Relaxed surfaces of Cs2Ge2Te5 (P213)

Miller indices refer to the conventional cell with roughly a = 14.6 Å. A slab's termination, or an adsorbate's site, needn't be the most stable one. Unless it was free, the lattice is the bulk crystal's, which may come from another functional.

A (111) slab (32 Cs, 32 Ge and 80 Te atoms), relaxed in r2SCAN+rVV10 with the first 75 atoms held:
144
Lattice="20.5553 0 0 10.2776 17.8014 0 0 0 33.5991" pbc="T T F"
Te 20.021 3.081 12.616
Te 28.432 15.798 12.616
Te 13.214 16.724 12.616
Te 17.818 6.76 12.81
Te 26.348 12.051 12.81
Te 17.5 16.792 12.81
Cs 14.116 3.442 13.363
Cs 6.2 3.855 13.363
Ge 22.183 4.353 13.387
Cs 10.516 10.504 13.363
Ge 13.233 14.215 13.387
Ge 26.249 17.035 13.387
Te 10.159 3.459 13.683
Te 12.481 7.068 13.683
Te 8.194 7.274 13.683
Ge 20 7.899 13.719
Ge 24.269 13.371 13.719
Ge 17.396 14.332 13.719
Cs 24.76 8.361 13.797
Cs 15.416 9.979 13.797
Cs 21.489 17.262 13.797
Ge 10.278 5.934 14.531
Te 19.274 10.005 14.855
Te 22.809 11.689 14.855
Te 19.583 13.909 14.855
Te 16.698 1.006 14.994
Te 2.8 2.838 14.994
Te 11.335 13.958 14.994
Te 21.528 6.274 15.064
Te 15.225 13.822 15.064
Te 24.913 15.506 15.064
Cs 0 0 15.322
Cs 18.308 4.36 15.962
Cs 28.18 13.675 15.962
Cs 15.178 17.568 15.962
Te 13.163 1.568 16.582
Te 5.054 5.618 16.582
Te 12.616 10.615 16.582
Te 10.278 5.934 17.017
Te 15.951 8.455 17.604
Te 25.813 9.587 17.604
Te 19.902 17.561 17.604
Cs 21.855 9.279 17.695
Cs 17.664 12.036 17.695
Cs 22.147 14.287 17.695
Cs 7.791 3.273 18.085
Cs 13.825 5.111 18.085
Cs 9.217 9.417 18.085
Ge 11.702 1.057 18.546
Te 20.747 2.476 18.523
Ge 5.342 7.138 18.546
Ge 13.788 9.606 18.546
Te 12.326 16.398 18.523
Te 28.593 16.729 18.523
Te 16.389 2.307 18.674
Te 4.081 2.455 18.674
Te 10.363 13.039 18.674
Te 19.448 6.573 18.826
Te 25.694 13.556 18.826
Te 16.524 15.474 18.826
Ge 2.183 1.026 19.452
Ge 18.576 1.378 19.452
Ge 10.074 15.398 19.452
Ge 17.417 7.745 19.655
Ge 25.694 11.211 19.655
Ge 18.554 16.646 19.655
Te 23.646 6.595 19.798
Te 14.444 11.827 19.798
Te 23.576 17.18 19.798
Te 11.059 3.037 20.111
Te 7.379 6.705 20.111
Te 12.395 8.059 20.111
Te 18.154 9.864 21.007
Te 23.491 10.79 21.007
Te 20.021 14.949 21.007
Cs 14.257 1.778 8.193
Cs 4.689 4.566 8.193
Te 23.184 7.805 8.154
Cs 11.887 11.458 8.193
Te 15.723 11.622 8.154
Te 22.759 16.175 8.154
Te 20.068 5.587 9.253
Te 26.238 14.585 9.253
Te 15.36 15.43 9.253
Cs 17.891 8.784 9.54
Cs 24.558 11.102 9.54
Cs 19.217 15.716 9.54
Te 10.879 1.202 10.15
Te 5.879 7.779 10.15
Te 14.075 8.82 10.15
Te 8.155 4.662 10.152
Te 12.44 4.731 10.152
Ge 22.047 6.958 10.214
Te 10.238 8.408 10.152
Ge 15.557 13.031 10.214
Ge 24.061 15.614 10.214
Te 5.597 1.574 10.369
Te 16.394 4.06 10.369
Te 8.842 12.167 10.369
Ge 10.315 3.501 11.031
Ge 8.152 7.118 11.031
Ge 12.366 7.183 11.031
Ge 18.602 4.796 11.248
Ge 27.656 13.712 11.248
Ge 15.408 17.095 11.248
Te 14.31 0.024 11.561
Te 3.143 5.396 11.561
Te 13.379 12.381 11.561
Te 21.322 8.957 11.703
Te 17.651 12.659 11.703
Te 22.693 13.987 11.703
Te 7.588 0.819 21.224
Te 16.052 6.161 21.224
Te 7.193 10.821 21.224
Cs 20.784 4.531 21.74
Cs 14.087 15.338 21.74
Cs 26.795 15.734 21.74
Ge 23.53 8.275 21.8
Ge 15.957 11.088 21.8
Ge 22.179 16.24 21.8
Te 2.199 1.113 22.081
Te 18.492 1.348 22.081
Ge 9.736 2.019 22.141
Cs 14.434 2.531 22.091
Cs 5.252 4.036 22.091
Ge 13.939 7.423 22.141
Ge 7.158 8.36 22.141
Cs 11.147 11.235 22.091
Te 10.142 15.341 22.081
Ge 0 0 23.021
Cs 20.555 11.868 23.218
Te 21.53 8.053 23.335
Te 16.765 12.931 23.335
Te 23.371 14.619 23.335
Te 11.28 0.364 23.464
Te 4.953 7.85 23.464
Te 14.6 9.587 23.464
Te 8.877 3.816 23.586
Te 12.812 5.779 23.586
Te 9.144 8.206 23.586
Cs 17.819 7.721 24.201
Cs 25.515 11.572 24.201
Cs 18.332 16.31 24.201
Te 0 0 25.464

A (110) slab (16 Cs, 16 Ge and 40 Te atoms), relaxed in r2SCAN+rVV10 with the first 34 atoms held:
72
Lattice="14.5348 0 0 0 20.5553 0 0 0 29.8516" pbc="T T F"
Te 12.193 3.858 12.441
Te 6.371 8.16 12.548
Cs 2.795 6.73 12.595
Te 4.996 17.465 13.138
Cs 11.562 0 13.291
Te 5.267 13.177 13.329
Te 13.569 7.393 13.414
Cs 1.294 12.764 13.656
Ge 7.516 17.6 13.781
Cs 11.74 15.655 13.948
Ge 7.804 13.437 13.984
Te 9.539 5.92 14.405
Ge 7.019 6.563 14.54
Te 0.896 20.364 14.474
Te 5.416 4.485 14.559
Te 0.966 16.474 14.61
Te 0.846 4.166 14.695
Te 8.113 11.25 15.157
Te 8.233 19.498 15.241
Ge 14.286 8.853 15.312
Te 12.683 10.931 15.292
Te 2.271 9.496 15.447
Te 8.163 15.608 15.377
Ge 0.536 1.98 15.867
Cs 4.473 20.316 15.904
Ge 0.249 18.372 16.071
Cs 8.562 2.653 16.195
Te 6.301 8.024 16.438
Te 12.534 2.24 16.523
Cs 4.294 15.416 16.561
Te 12.263 18.507 16.714
Te 13.639 7.257 17.304
Cs 10.062 8.686 17.256
Te 4.926 11.559 17.41
Te 6.011 8.089 8.411
Te 10.304 15.493 8.423
Te 6.261 15.42 9.647
Cs 6.253 11.548 9.932
Cs 6.332 19.432 9.976
Te 9.237 6.075 10.105
Te 5.214 4.609 10.277
Ge 8.784 15.448 10.324
Ge 6.723 6.762 10.372
Te 2.452 15.061 10.865
Cs 1.066 2.555 11.284
Te 9.304 13.362 11.847
Ge 4.745 15.21 11.775
Te 9.181 17.616 11.768
Ge 9.81 4.559 12.136
Te 4.394 1.108 12.344
Te 8.341 2.397 12.268
Ge 5.841 3.164 12.331
Cs 10.245 9.24 12.409
Cs 2.978 6.176 17.443
Ge 13.109 12.253 17.521
Te 11.661 14.308 17.507
Te 1.074 13.019 17.583
Ge 2.543 10.858 17.715
Te 2.037 2.054 18.005
Ge 12.013 0.206 18.076
Te 1.914 18.356 18.084
Cs 8.333 12.862 18.568
Te 9.72 0.355 18.987
Ge 13.991 8.655 19.48
Ge 1.517 20.524 19.527
Te 12.482 10.807 19.574
Te 1.97 9.342 19.746
Cs 13.52 3.869 19.919
Cs 13.599 16.539 19.876
Te 13.529 20.552 20.205
Te 13.278 7.327 21.44
Te 3.037 20.479 21.429

A (111) slab (32 Cs, 32 Ge and 80 Te atoms), relaxed in r2SCAN+rVV10 with the first 63 atoms held:
144
Lattice="20.5553 0 0 10.2776 17.8014 0 0 0 32.5237" pbc="T T F"
Te 20.021 3.081 13.235
Te 28.432 15.798 13.235
Te 13.214 16.724 13.235
Te 17.818 6.76 13.43
Te 26.348 12.051 13.43
Te 17.5 16.792 13.43
Cs 14.116 3.442 13.983
Cs 6.2 3.855 13.983
Ge 22.183 4.353 14.007
Cs 10.516 10.504 13.983
Ge 13.233 14.215 14.007
Ge 26.249 17.035 14.007
Te 10.159 3.459 14.303
Te 12.481 7.068 14.303
Te 8.194 7.274 14.303
Ge 20 7.899 14.339
Ge 24.269 13.371 14.339
Ge 17.396 14.332 14.339
Cs 24.76 8.361 14.417
Cs 15.416 9.979 14.417
Cs 21.489 17.262 14.417
Ge 10.278 5.934 15.151
Te 19.274 10.005 15.475
Te 22.809 11.689 15.475
Te 19.583 13.909 15.475
Te 16.698 1.006 15.613
Te 2.8 2.838 15.613
Te 11.335 13.958 15.613
Te 21.528 6.274 15.684
Te 15.225 13.822 15.684
Te 24.913 15.506 15.684
Cs 0 0 15.942
Cs 18.308 4.36 16.582
Cs 28.18 13.675 16.582
Cs 15.178 17.568 16.582
Te 13.163 1.568 17.201
Te 5.054 5.618 17.201
Te 12.616 10.615 17.201
Te 10.278 5.934 17.637
Te 15.951 8.455 18.224
Te 25.813 9.587 18.224
Te 19.902 17.561 18.224
Cs 21.855 9.279 18.314
Cs 17.664 12.036 18.314
Cs 22.147 14.287 18.314
Cs 7.791 3.273 18.704
Cs 13.825 5.111 18.704
Cs 9.217 9.417 18.704
Te 20.747 2.476 19.142
Te 12.326 16.398 19.142
Te 28.593 16.729 19.142
Ge 11.702 1.057 19.166
Ge 5.342 7.138 19.166
Ge 13.788 9.606 19.166
Te 16.389 2.307 19.294
Te 4.081 2.455 19.294
Te 10.363 13.039 19.294
Te 19.448 6.573 19.446
Te 25.694 13.556 19.446
Te 16.524 15.474 19.446
Ge 2.183 1.026 20.072
Ge 18.576 1.378 20.072
Ge 10.074 15.398 20.072
Cs 7.944 1.73 8.502
Cs 15.085 6.015 8.502
Cs 7.804 10.057 8.502
Te 23.304 7.567 8.701
Te 15.457 11.637 8.701
Te 22.905 16.398 8.701
Te 19.958 5.705 9.831
Te 26.191 14.432 9.831
Te 15.517 15.466 9.831
Te 20.555 11.868 9.898
Cs 17.415 0.161 10.102
Cs 1.709 2.639 10.102
Cs 11.709 15.001 10.102
Cs 18.052 9.244 10.245
Cs 24.079 11.011 10.245
Cs 19.535 15.348 10.245
Te 10.801 1.193 10.746
Te 5.91 7.851 10.746
Te 14.122 8.758 10.746
Te 12.386 4.637 10.774
Te 8.101 4.757 10.774
Ge 22.032 7.056 10.777
Te 10.347 8.408 10.774
Ge 15.65 12.994 10.777
Ge 23.983 15.552 10.777
Te 5.18 1.636 10.97
Te 16.549 3.668 10.97
Te 9.105 12.498 10.97
Ge 10.198 3.482 11.672
Ge 12.441 7.091 11.672
Ge 8.194 7.229 11.672
Ge 18.597 4.819 11.871
Ge 27.639 13.696 11.871
Ge 15.43 17.088 11.871
Te 23.623 5.388 12.094
Te 13.41 12.451 12.094
Te 24.633 17.764 12.094
Te 21.216 9.035 12.273
Te 17.771 12.712 12.273
Te 22.678 13.856 12.273
Ge 17.395 7.715 20.295
Ge 25.732 11.208 20.295
Ge 18.539 16.68 20.295
Te 23.681 6.631 20.482
Te 14.457 11.778 20.482
Te 23.527 17.193 20.482
Te 11.085 3.094 20.664
Te 7.414 6.655 20.664
Te 12.334 8.053 20.664
Te 18.14 9.8 21.651
Te 23.554 10.81 21.651
Te 19.972 14.993 21.651
Te 7.556 0.912 21.786
Te 15.988 6.087 21.786
Te 7.29 10.802 21.786
Cs 20.442 4.608 22.484
Ge 23.638 8.333 22.46
Ge 15.953 10.965 22.46
Cs 26.899 15.399 22.484
Cs 14.325 15.596 22.484
Ge 22.074 16.305 22.46
Te 2.124 1.206 22.677
Te 18.449 1.237 22.677
Ge 9.735 2.067 22.684
Ge 13.898 7.397 22.684
Ge 7.2 8.337 22.684
Te 10.26 15.359 22.677
Cs 14.413 2.463 22.763
Cs 5.204 4.088 22.763
Cs 11.216 11.251 22.763
Ge 0 0 23.83
Te 9.065 4.199 23.848
Te 12.387 5.751 23.848
Te 9.382 7.852 23.848
Te 21.556 8.05 23.798
Te 16.748 12.909 23.798
Te 23.361 14.644 23.798
Te 11.177 0.437 24.098
Te 5.067 7.903 24.098
Te 14.588 9.462 24.098
Cs 20.555 11.868 24.165

A (100) slab (16 Cs, 16 Ge and 40 Te atoms), relaxed in r2SCAN+rVV10 with the first 30 atoms held:
72
Lattice="14.5348 0 0 0 14.5348 0 0 0 29.5936" pbc="T T F"
Te 9.539 2.001 12.059
Cs 10.062 5.973 12.12
Te 12.193 13.689 12.129
Te 12.515 9.119 12.259
Cs 0.956 11.74 12.457
Ge 5.852 13.12 12.578
Te 8.363 12.515 13.015
Te 5.416 1.096 13.183
Te 13.639 4.996 13.164
Te 2.001 8.163 13.435
Te 0.846 0.966 13.504
Ge 13.998 7.516 13.714
Cs 5.973 8.224 13.958
Te 4.417 11.684 14.014
Cs 2.973 4.294 14.136
Cs 11.562 11.562 15.457
Cs 8.562 0.956 15.636
Te 10.118 4.417 15.58
Ge 0.536 0.249 15.879
Te 13.689 8.233 16.089
Te 12.534 0.896 16.159
Te 9.119 8.363 16.411
Te 0.896 12.263 16.43
Te 6.172 5.247 16.579
Ge 8.682 5.852 17.016
Cs 13.578 4.473 17.136
Te 2.02 1.852 17.335
Te 2.341 6.421 17.464
Te 4.996 9.268 17.535
Cs 4.473 13.241 17.474
Te 11.577 9.888 8.223
Ge 6.685 13.983 8.294
Cs 10.176 2.972 8.387
Cs 13.167 13.219 8.544
Te 9.285 13.525 8.916
Te 6.449 1.991 9.002
Te 12.646 6.127 9.147
Te 1.022 9.298 9.28
Te 7.724 5.768 9.376
Ge 13.089 8.621 9.737
Cs 8.115 9.893 9.796
Te 13.673 2.296 10.133
Te 5.244 12.616 10.112
Te 2.196 5.3 10.217
Cs 2.917 1.437 10.286
Te 4.871 8.07 10.314
Ge 14.247 4.699 10.603
Ge 2.464 7.818 10.893
Ge 9.827 13.996 11.407
Ge 7.006 2.439 11.505
Te 6.267 4.974 11.555
Te 8.267 12.241 18.039
Ge 7.528 9.707 18.088
Ge 4.708 6.728 18.187
Ge 12.071 0.55 18.701
Ge 0.288 11.966 18.991
Te 9.664 0.802 19.28
Cs 11.617 8.704 19.308
Te 12.339 12.567 19.377
Te 9.291 5.348 19.482
Te 0.861 9.563 19.46
Cs 6.419 2.626 19.797
Ge 1.446 1.353 19.856
Te 6.811 13.036 20.218
Te 13.512 2.03 20.313
Te 1.889 13.394 20.446
Te 8.086 9.258 20.591
Te 5.25 6.258 20.677
Cs 1.368 5.952 21.05
Cs 4.359 10.24 21.207
Ge 7.85 6.716 21.3
Te 2.958 2.62 21.371

A (201) slab (32 Cs, 32 Ge and 80 Te atoms), relaxed in r2SCAN+rVV10 with the first 94 atoms held:
144
Lattice="14.5348 0 0 0 32.5007 0 0 0 33.7789" pbc="T T F"
Ge 7.516 2.522 12.675
Te 13.639 13.324 12.788
Te 9.268 22.965 12.832
Ge 6.731 23.669 12.871
Ge 0.536 7.863 13.094
Cs 8.562 8.605 13.192
Cs 2.973 12.262 13.344
Cs 11.74 0.73 13.449
Te 8.233 4.784 13.461
Te 5.247 21.584 13.457
Te 12.534 8.317 13.633
Te 5.267 30.683 13.645
Te 0.966 1.716 13.818
Cs 4.473 5.77 13.83
Te 12.515 17.416 13.822
Cs 10.24 26.739 13.935
Cs 1.294 30.395 14.086
Ge 7.804 31.137 14.185
Ge 13.998 15.332 14.407
Te 2.001 16.036 14.447
Te 6.371 25.677 14.491
Ge 0.249 3.979 14.603
Te 10.118 11.726 14.69
Te 8.163 1.137 14.82
Cs 5.973 15.856 14.942
Cs 2.795 24.336 14.988
Te 2.02 8.646 15.113
Te 12.263 4.31 15.171
Cs 0.956 19.672 15.172
Ge 9.818 22.16 15.247
Te 13.569 25.223 15.555
Ge 11.984 6.869 15.727
Te 12.193 21.562 15.75
Ge 5.852 20.852 15.897
Cs 4.294 1.33 16.003
Te 6.172 12.022 15.955
Te 8.363 20.116 16.017
Te 8.113 29.434 15.988
Cs 13.578 11.079 16.107
Te 12.683 29.174 16.218
Te 9.609 6.825 16.507
Te 4.417 18.926 16.539
Te 1.852 4.617 16.581
Ge 8.682 12.367 16.616
Te 2.271 27.862 16.818
Te 6.421 4.589 16.926
Te 13.689 14.911 16.852
Ge 7.019 24.792 16.885
Ge 14.286 27.209 16.894
Te 9.539 24.139 16.961
Te 11.684 0.574 17.24
Ge 1.415 7.133 17.163
Te 9.119 14.883 17.198
Te 2.341 12.676 17.272
Te 5.416 22.827 17.561
Cs 6.311 8.421 17.672
Te 13.439 7.479 17.824
Cs 11.562 18.171 17.776
Te 0.846 22.568 17.791
Te 1.096 31.885 17.762
Ge 13.12 31.149 17.882
Te 4.926 30.439 18.029
Ge 4.716 12.632 18.052
Te 6.301 26.778 18.224
Ge 2.551 29.842 18.532
Te 4.996 15.191 18.608
Cs 8.224 32.329 18.607
Te 9.287 10.854 18.666
Cs 13.241 3.645 18.837
Cs 10.062 27.665 18.791
Te 0.896 18.364 18.959
Te 2.85 7.775 19.089
Ge 7.516 15.522 19.176
Te 9.268 3.465 19.332
Te 13.639 26.324 19.288
Ge 6.731 4.169 19.372
Ge 0.536 20.864 19.594
Cs 8.562 21.606 19.693
Cs 2.973 25.262 19.844
Cs 11.74 13.73 19.949
Te 5.247 2.084 19.957
Te 8.233 17.785 19.961
Te 5.267 11.183 20.145
Te 12.534 21.318 20.134
Te 0.966 14.716 20.318
Cs 4.473 18.771 20.33
Te 12.515 30.417 20.322
Cs 10.24 7.239 20.435
Cs 1.294 10.895 20.587
Ge 7.804 11.637 20.685
Ge 13.998 28.332 20.907
Te 2.001 29.036 20.947
Te 6.371 6.177 20.991
Ge 0.249 16.979 21.103
Te 10.28 31.098 8.389
Te 14.277 12.027 9.062
Te 6.215 31.683 9.473
Te 12.801 15.957 9.657
Ge 8.732 31.893 10.098
Ge 14.464 14.092 10.414
Te 2.379 14.926 10.36
Te 6.206 24.199 10.503
Te 11.309 19.593 10.62
Cs 7.438 20.27 10.558
Te 9.141 1.911 10.734
Te 2.417 31.72 10.801
Cs 6.306 28.13 10.862
Te 0.973 18.917 11.244
Te 0.648 9.709 11.321
Ge 13.072 17.948 11.306
Cs 11.637 4.998 11.405
Ge 4.732 32.184 11.555
Te 4.891 17.712 11.869
Ge 2.521 16.909 12.022
Te 4.986 2.247 12.175
Cs 13.166 22.358 12.184
Te 9.299 30.387 12.191
Cs 10.187 14.819 12.288
Te 0.884 5.347 12.48
Te 8.151 14.154 21.299
Cs 2.92 4.682 21.491
Te 12.253 17.253 21.604
Te 2.031 21.614 21.588
Cs 5.898 29.643 21.595
Ge 9.789 2.591 21.757
Te 12.159 1.788 21.91
Ge 12 19.817 22.224
Cs 4.369 14.502 22.374
Te 8.24 0.584 22.535
Ge 5.805 1.552 22.472
Te 7.915 9.791 22.458
Cs 13.573 23.871 22.917
Te 1.874 17.589 23.045
Te 9.684 20.281 22.978
Cs 0.17 31.731 23.221
Te 4.042 32.408 23.159
Te 13.474 27.802 23.276
Te 9.646 4.575 23.419
Ge 7.197 5.408 23.365
Ge 1.464 20.108 23.681
Te 5.534 3.544 24.122
Te 13.482 20.318 24.306
Te 7.01 7.473 24.716
Te 3.012 20.903 25.39
